Relaxed structures: Fm-3m MgO(100) on Fm-3m Mg2Ge(110)

10 cells of MgO(100) on 3 of Mg2Ge(110), with [01-3] along [001]; the film is strained by +1.7% and −4.1% in the plane and +1.0% along its normal. The learned potential PET-MAD placed the film on the substrate, for up to three pairs of terminations. DFT then relaxed up to 6 Å on each side of the interface, with the rest of the substrate held and the rest of the film rigid, and the same atoms of each slab alone.

The interface (30 Ge, 150 Mg and 90 O atoms), relaxed in r2SCAN+rVV10:
270
Lattice="0 6.3425 0 -13.4545 0 0 0 0 53.76" pbc="T T F"
Ge -11.211 3.172 6.86
Ge -6.726 3.172 6.86
Ge -2.241 3.172 6.86
Mg -8.969 1.714 6.953
Mg -4.484 1.714 6.953
Mg 0.001 1.714 6.953
Mg -8.969 4.628 6.956
Mg -4.484 4.628 6.956
Mg 0.001 4.628 6.956
Ge -8.97 0 9.076
Ge -4.485 0 9.076
Ge 0 0 9.076
Mg -11.212 1.612 9.107
Mg -6.727 1.612 9.107
Mg -2.242 1.612 9.107
Mg -11.211 4.731 9.106
Mg -6.726 4.731 9.106
Mg -2.241 4.731 9.106
Mg -8.97 1.586 11.373
Mg -4.485 1.586 11.373
Mg 0 1.586 11.373
Ge -11.212 3.171 11.373
Ge -6.727 3.171 11.373
Ge -2.242 3.171 11.373
Mg -8.97 4.757 11.373
Mg -4.485 4.757 11.373
Mg 0 4.757 11.373
Ge -8.97 0 13.616
Ge -4.485 0 13.616
Ge 0 0 13.616
Mg -11.212 1.586 13.616
Mg -6.727 1.586 13.616
Mg -2.242 1.586 13.616
Mg -11.212 4.757 13.616
Mg -6.727 4.757 13.616
Mg -2.242 4.757 13.616
Mg -8.97 1.586 15.858
Mg -4.485 1.586 15.858
Mg 0 1.586 15.858
Ge -11.212 3.171 15.858
Ge -6.727 3.171 15.858
Ge -2.242 3.171 15.858
Mg -8.97 4.757 15.858
Mg -4.485 4.757 15.858
Mg 0 4.757 15.858
Ge -8.97 0 18.101
Ge -4.485 0 18.101
Ge 0 0 18.101
Mg -11.212 1.586 18.101
Mg -6.727 1.586 18.101
Mg -2.242 1.586 18.101
Mg -11.212 4.757 18.101
Mg -6.727 4.757 18.101
Mg -2.242 4.757 18.101
Mg -8.97 1.586 20.343
Mg -4.485 1.586 20.343
Mg 0 1.586 20.343
Ge -11.212 3.171 20.343
Ge -6.727 3.171 20.343
Ge -2.242 3.171 20.343
Mg -8.97 4.757 20.343
Mg -4.485 4.757 20.343
Mg 0 4.757 20.343
Ge -4.473 0.004 22.544
Ge -8.981 6.335 22.544
Mg -11.219 1.58 22.586
Mg -6.744 1.563 22.562
Mg -2.215 1.582 22.619
Mg -11.239 4.756 22.619
Mg -6.71 4.775 22.564
Mg -2.234 4.758 22.586
Ge 0 6.34 22.586
Mg -9.032 1.522 24.825
Mg -4.499 1.607 24.763
Ge -6.727 3.167 24.785
Mg -8.957 4.726 24.761
Mg -4.421 4.811 24.823
Mg -13.356 1.551 24.906
Ge -11.204 3.138 24.935
Ge -2.248 3.194 24.934
Mg -0.094 4.78 24.905
Mg -2.239 1.249 26.723
Mg -11.214 5.07 26.733
Mg -6.684 4.846 26.846
Mg -6.768 1.494 26.856
Ge -4.542 0.046 27.037
Ge -8.909 6.285 27.035
Ge 0.001 6.334 27.127
Mg -11.037 1.631 27.485
Mg -2.416 4.682 27.48
O -10.803 1.892 29.532
O -2.646 4.393 29.523
Mg -3.4 0.004 29.938
Mg -12.853 1.212 29.916
O -6.724 3.14 29.918
Mg -0.595 5.071 29.917
Mg -10.047 6.279 29.936
Mg -8.713 2.503 29.98
O -13.452 3.142 30.032
Mg -4.735 3.777 29.98
O -8.059 0.622 30.118
O -1.39 0.603 30.083
Mg -6.026 1.216 30.055
O -4.026 1.913 30.079
Mg -2.01 2.505 30.06
Mg -11.439 3.778 30.064
O -9.421 4.37 30.076
Mg -7.421 5.064 30.058
O -12.058 5.679 30.08
O -5.389 5.658 30.116
Mg -1.347 0.599 32.124
O -12.758 1.246 32.134
Mg -4.029 1.87 32.14
O -8.77 2.5 32.145
O -2.021 2.538 32.145
Mg -13.452 3.14 32.12
Mg -6.724 3.14 32.146
O -11.427 3.743 32.145
O -4.678 3.781 32.145
Mg -9.419 4.411 32.139
O -0.69 5.035 32.134
Mg -12.101 5.683 32.124
O -10.096 6.332 32.141
O -3.352 6.291 32.141
Mg -8.074 0.605 32.153
O -6.048 1.252 32.172
Mg -10.766 1.858 32.236
Mg -2.682 4.423 32.239
O -7.4 5.027 32.173
Mg -5.374 5.676 32.153
O -8.073 0.603 34.275
O -1.341 0.604 34.262
Mg -12.787 1.236 34.265
Mg -6.05 1.237 34.268
O -10.763 1.869 34.288
O -4.026 1.873 34.271
Mg -8.738 2.509 34.273
Mg -2.01 2.504 34.274
O -13.451 3.14 34.269
O -6.724 3.14 34.272
Mg -11.438 3.776 34.274
Mg -4.711 3.771 34.273
O -9.422 4.407 34.271
O -2.685 4.411 34.289
Mg -7.398 5.043 34.268
Mg -0.66 5.044 34.265
O -12.107 5.676 34.262
O -5.375 5.676 34.275
Mg -10.086 6.305 34.275
Mg -3.362 6.317 34.275
Mg -8.069 0.603 36.389
Mg -1.342 0.603 36.389
O -12.778 1.237 36.389
O -6.051 1.237 36.389
Mg -10.76 1.871 36.389
Mg -4.033 1.871 36.389
O -8.742 2.505 36.389
O -2.015 2.505 36.389
Mg -13.451 3.14 36.389
Mg -6.724 3.14 36.389
O -11.433 3.774 36.389
O -4.706 3.774 36.389
Mg -9.415 4.408 36.389
Mg -2.688 4.408 36.389
O -7.397 5.042 36.389
O -0.669 5.042 36.389
Mg -12.106 5.677 36.389
Mg -5.378 5.677 36.389
O -10.087 6.311 36.389
O -3.36 6.311 36.389
O -8.069 0.603 38.502
O -1.342 0.603 38.502
Mg -12.778 1.237 38.502
Mg -6.051 1.237 38.502
O -10.76 1.871 38.502
O -4.033 1.871 38.502
Mg -8.742 2.505 38.502
Mg -2.015 2.505 38.502
O -13.451 3.14 38.502
O -6.724 3.14 38.502
Mg -11.433 3.774 38.502
Mg -4.706 3.774 38.502
O -9.415 4.408 38.502
O -2.688 4.408 38.502
Mg -7.397 5.042 38.502
Mg -0.669 5.042 38.502
O -12.106 5.677 38.502
O -5.378 5.677 38.502
Mg -10.087 6.311 38.502
Mg -3.36 6.311 38.502
Mg -8.069 0.603 40.614
Mg -1.342 0.603 40.614
O -12.778 1.237 40.614
O -6.051 1.237 40.614
Mg -10.76 1.871 40.614
Mg -4.033 1.871 40.614
O -8.742 2.505 40.614
O -2.015 2.505 40.614
Mg -13.451 3.14 40.614
Mg -6.724 3.14 40.614
O -11.433 3.774 40.614
O -4.706 3.774 40.614
Mg -9.415 4.408 40.614
Mg -2.688 4.408 40.614
O -7.397 5.042 40.614
O -0.669 5.042 40.614
Mg -12.106 5.677 40.614
Mg -5.378 5.677 40.614
O -10.087 6.311 40.614
O -3.36 6.311 40.614
O -8.071 0.602 42.711
O -1.343 0.602 42.711
Mg -12.78 1.236 42.729
Mg -6.052 1.236 42.729
O -10.761 1.871 42.711
O -4.034 1.871 42.711
Mg -8.743 2.505 42.729
Mg -2.016 2.505 42.729
O -13.452 3.139 42.711
O -6.725 3.139 42.711
Mg -11.434 3.773 42.729
Mg -4.707 3.773 42.729
O -9.416 4.408 42.711
O -2.689 4.408 42.711
Mg -7.398 5.042 42.729
Mg -0.671 5.042 42.729
O -12.107 5.676 42.711
O -5.38 5.676 42.711
Mg -10.089 6.31 42.729
Mg -3.361 6.31 42.729
Mg -8.069 0.603 44.837
Mg -1.342 0.603 44.837
O -12.78 1.237 44.819
O -6.053 1.237 44.819
Mg -10.76 1.872 44.837
Mg -4.033 1.872 44.837
O -8.744 2.505 44.819
O -2.017 2.505 44.819
Mg -13.451 3.14 44.837
Mg -6.724 3.14 44.837
O -11.435 3.774 44.819
O -4.707 3.774 44.819
Mg -9.415 4.409 44.837
Mg -2.687 4.409 44.837
O -7.398 5.042 44.819
O -0.671 5.042 44.819
Mg -12.105 5.677 44.837
Mg -5.378 5.677 44.837
O -10.089 6.311 44.819
O -3.362 6.311 44.819
Mg -12.778 1.237 46.941
Mg -6.051 1.237 46.941
Mg -8.742 2.506 46.941
Mg -2.015 2.506 46.941
Mg -11.433 3.774 46.941
Mg -4.706 3.774 46.941
Mg -7.396 5.043 46.941
Mg -0.669 5.043 46.941
Mg -10.087 6.311 46.941
Mg -3.36 6.311 46.941
O -8.07 0.603 46.954
O -1.342 0.603 46.954
O -10.761 1.872 46.954
O -4.033 1.872 46.954
O -13.451 3.14 46.954
O -6.724 3.14 46.954
O -9.415 4.409 46.954
O -2.688 4.409 46.954
O -12.106 5.677 46.954
O -5.379 5.677 46.954

The strained slab of Fm-3m MgO(100) alone (90 Mg and 90 O atoms), relaxed in r2SCAN+rVV10:
180
Lattice="0 6.3425 0 -13.4545 0 0 0 0 30.24" pbc="T T F"
O -8.068 0.597 6.633
O -1.34 0.597 6.633
O -10.759 1.866 6.633
O -4.031 1.866 6.633
O -13.45 3.134 6.633
O -6.722 3.134 6.633
O -9.413 4.402 6.633
O -2.686 4.402 6.633
O -12.104 5.671 6.633
O -5.377 5.671 6.633
Mg -12.777 1.231 6.673
Mg -6.049 1.231 6.673
Mg -8.74 2.5 6.673
Mg -2.013 2.5 6.673
Mg -11.431 3.768 6.673
Mg -4.704 3.768 6.673
Mg -7.395 5.037 6.673
Mg -0.668 5.037 6.673
Mg -10.086 6.305 6.673
Mg -3.358 6.305 6.673
Mg -8.068 0.597 8.77
Mg -1.34 0.597 8.77
O -12.777 1.231 8.776
O -6.049 1.231 8.776
Mg -10.758 1.866 8.77
Mg -4.031 1.866 8.77
O -8.74 2.5 8.776
O -2.013 2.5 8.776
Mg -13.449 3.134 8.77
Mg -6.722 3.134 8.77
O -11.431 3.768 8.776
O -4.704 3.768 8.776
Mg -9.413 4.402 8.77
Mg -2.686 4.402 8.77
O -7.395 5.037 8.776
O -0.668 5.037 8.776
Mg -12.104 5.671 8.77
Mg -5.377 5.671 8.77
O -10.086 6.305 8.776
O -3.359 6.305 8.776
O -8.067 0.597 10.891
O -1.34 0.597 10.891
Mg -12.777 1.231 10.891
Mg -6.049 1.231 10.891
O -10.758 1.865 10.891
O -4.031 1.865 10.891
Mg -8.74 2.5 10.891
Mg -2.013 2.5 10.891
O -13.449 3.134 10.891
O -6.722 3.134 10.891
Mg -11.431 3.768 10.891
Mg -4.704 3.768 10.891
O -9.413 4.402 10.891
O -2.686 4.402 10.891
Mg -7.395 5.037 10.891
Mg -0.668 5.037 10.891
O -12.104 5.671 10.891
O -5.377 5.671 10.891
Mg -10.086 6.305 10.891
Mg -3.358 6.305 10.891
Mg -8.067 0.597 13.008
Mg -1.34 0.597 13.008
O -12.777 1.231 13.008
O -6.049 1.231 13.008
Mg -10.758 1.865 13.008
Mg -4.031 1.865 13.008
O -8.74 2.5 13.008
O -2.013 2.5 13.008
Mg -13.449 3.134 13.008
Mg -6.722 3.134 13.008
O -11.431 3.768 13.008
O -4.704 3.768 13.008
Mg -9.413 4.402 13.008
Mg -2.686 4.402 13.008
O -7.395 5.037 13.008
O -0.668 5.037 13.008
Mg -12.104 5.671 13.008
Mg -5.377 5.671 13.008
O -10.086 6.305 13.008
O -3.358 6.305 13.008
O -8.067 0.597 15.12
O -1.34 0.597 15.12
Mg -12.777 1.231 15.12
Mg -6.049 1.231 15.12
O -10.758 1.865 15.12
O -4.031 1.865 15.12
Mg -8.74 2.5 15.12
Mg -2.013 2.5 15.12
O -13.449 3.134 15.12
O -6.722 3.134 15.12
Mg -11.431 3.768 15.12
Mg -4.704 3.768 15.12
O -9.413 4.402 15.12
O -2.686 4.402 15.12
Mg -7.395 5.037 15.12
Mg -0.668 5.037 15.12
O -12.104 5.671 15.12
O -5.377 5.671 15.12
Mg -10.086 6.305 15.12
Mg -3.358 6.305 15.12
Mg -8.067 0.597 17.233
Mg -1.34 0.597 17.233
O -12.777 1.231 17.233
O -6.049 1.231 17.233
Mg -10.758 1.865 17.233
Mg -4.031 1.865 17.233
O -8.74 2.5 17.233
O -2.013 2.5 17.233
Mg -13.449 3.134 17.233
Mg -6.722 3.134 17.233
O -11.431 3.768 17.233
O -4.704 3.768 17.233
Mg -9.413 4.402 17.233
Mg -2.686 4.402 17.233
O -7.395 5.037 17.233
O -0.668 5.037 17.233
Mg -12.104 5.671 17.233
Mg -5.377 5.671 17.233
O -10.086 6.305 17.233
O -3.358 6.305 17.233
O -8.069 0.597 19.329
O -1.342 0.597 19.329
Mg -12.778 1.23 19.347
Mg -6.051 1.23 19.347
O -10.76 1.865 19.329
O -4.032 1.865 19.329
Mg -8.742 2.499 19.347
Mg -2.014 2.499 19.347
O -13.451 3.134 19.329
O -6.723 3.134 19.329
Mg -11.432 3.768 19.347
Mg -4.705 3.768 19.347
O -9.414 4.402 19.329
O -2.687 4.402 19.329
Mg -7.396 5.036 19.347
Mg -0.669 5.036 19.347
O -12.105 5.671 19.329
O -5.378 5.671 19.329
Mg -10.087 6.304 19.347
Mg -3.36 6.304 19.347
O -12.778 1.231 21.437
O -6.051 1.231 21.437
O -8.742 2.5 21.437
O -2.015 2.5 21.437
O -11.433 3.768 21.437
O -4.706 3.768 21.437
O -7.396 5.037 21.437
O -0.669 5.037 21.437
O -10.087 6.305 21.437
O -3.36 6.305 21.437
Mg -8.067 0.597 21.455
Mg -1.34 0.597 21.455
Mg -10.758 1.866 21.455
Mg -4.031 1.866 21.455
Mg -13.449 3.134 21.455
Mg -6.722 3.134 21.455
Mg -9.413 4.403 21.455
Mg -2.685 4.403 21.455
Mg -12.104 5.671 21.455
Mg -5.376 5.671 21.455
O -8.068 0.597 23.572
O -1.341 0.597 23.572
Mg -12.776 1.232 23.559
Mg -6.049 1.232 23.559
O -10.759 1.866 23.572
O -4.032 1.866 23.572
Mg -8.74 2.5 23.559
Mg -2.013 2.5 23.559
O -13.45 3.134 23.572
O -6.723 3.134 23.572
Mg -11.431 3.769 23.559
Mg -4.704 3.769 23.559
O -9.413 4.403 23.572
O -2.686 4.403 23.572
Mg -7.395 5.037 23.559
Mg -0.667 5.037 23.559
O -12.104 5.671 23.572
O -5.377 5.671 23.572
Mg -10.086 6.306 23.559
Mg -3.358 6.306 23.559
